Relaxed structures: BaSnO3/SrZr0.5Sn0.5O3 on BaSnO3(001)

Each layer is strained to the substrate's lattice, and an alloy is one ordered cell. In a superlattice, the layers' middles were held while the interfaces relaxed.

A superlattice of the two layers (Ba11O72Sn18Sr13Zr6), relaxed in r2SCAN:
120
Lattice="5.842 0 0 0 5.842 0 -0.0218 0 48.9931" pbc="T T T"
Sn 2.936 2.933 0.001
O 4.324 1.405 0.145
O 4.441 4.33 0.157
O 0.148 0.007 2.059
O 2.774 2.919 2.061
Ba 5.835 2.917 2.068
Ba 2.929 5.838 2.068
O 4.389 1.467 4.07
Sn 2.911 2.92 4.129
O 4.374 4.388 4.068
Sn 0.011 5.841 4.126
O 1.472 1.45 4.194
O 1.451 4.37 4.19
Ba -0.002 2.92 6.198
O 2.961 2.922 6.196
Ba 2.924 5.841 6.198
O 5.803 5.841 6.194
Sn 0 0 8.263
O 1.46 1.461 8.263
O 4.381 1.46 8.263
Sn 2.921 2.921 8.263
O 1.461 4.382 8.263
O 4.382 4.381 8.263
O 0 0 10.328
Ba 2.921 0 10.328
Ba 0 2.921 10.328
O 2.921 2.921 10.328
Sn 0 0 12.394
O 1.46 1.461 12.394
O 4.381 1.46 12.394
Sn 2.921 2.921 12.394
O 1.461 4.382 12.394
O 4.382 4.381 12.394
O 0 0 14.46
Ba 2.921 0 14.46
Ba 0 2.921 14.46
O 2.921 2.921 14.46
O 1.455 1.466 16.499
Sn 2.913 2.924 16.524
O 1.462 4.385 16.484
O 4.385 4.378 16.549
Sn 0.007 5.841 16.523
O 4.38 1.46 16.56
Ba 2.923 0.003 18.59
Ba -0.003 2.923 18.577
O 2.826 2.94 18.587
O 0.087 5.822 18.587
O 4.397 1.478 20.524
Sn -0.009 0.004 20.647
O 4.354 4.409 20.58
Sn 2.934 2.925 20.652
O 1.5 1.424 20.755
O 1.477 4.397 20.792
Sr 2.941 0.063 22.636
O 5.596 0.021 22.676
O 3.122 2.815 22.689
Ba 0.014 2.934 22.672
O 1.663 4.544 24.484
O 1.357 1.585 24.596
Sn 2.921 2.914 24.742
Zr 0.036 5.824 24.748
O 4.252 1.333 24.971
O 4.524 4.223 24.96
Sr 2.944 5.719 26.727
O 0.375 0.028 26.786
Sr 5.823 2.778 26.772
O 2.55 3.028 26.752
O 4.228 1.29 28.481
O 4.555 4.218 28.515
Zr 2.924 2.925 28.787
Sn -0.008 5.836 28.791
O 1.285 1.611 29.051
O 1.605 4.542 29.089
Sr 2.882 0.143 30.809
O 3.325 2.827 30.824
Sr 0.027 3.059 30.799
O 5.425 5.768 30.792
O 1.309 1.62 32.53
O 1.615 4.528 32.532
Zr -0.008 0 32.827
Sn 2.913 2.921 32.827
O 4.21 1.314 33.121
O 4.516 4.222 33.123
O 2.499 3.003 34.831
Sr 2.943 5.701 34.843
O 0.402 0.082 34.864
Sr 5.8 2.78 34.852
O 4.227 1.301 36.571
O 4.533 4.235 36.574
Sn -0.012 0 36.868
Zr 2.909 2.921 36.868
O 1.286 1.607 37.162
O 1.592 4.541 37.165
Sr 2.876 0.141 38.893
O 3.319 2.839 38.905
Sr 0.019 3.062 38.885
O 5.417 5.76 38.873
O 1.301 1.622 40.616
O 1.609 4.53 40.622
Zr -0.017 0.001 40.912
Sn 2.906 2.921 40.91
O 4.2 1.313 41.206
O 4.51 4.221 41.21
Sr 5.792 2.779 42.947
O 2.503 3.001 42.917
Sr 2.935 5.699 42.94
O 0.381 0.088 42.951
O 4.204 1.283 44.703
O 4.544 4.222 44.698
Sn -0.008 0 44.961
Zr 2.886 2.918 44.955
O 1.251 1.633 45.233
O 1.61 4.569 45.226
Sr 2.894 0.095 47.014
O 3.225 2.876 46.993
Sr 5.817 3.036 47.01
O 5.458 5.761 46.975
O 1.382 1.519 48.776
O 1.492 4.442 48.785
Sn 5.806 0.013 48.983
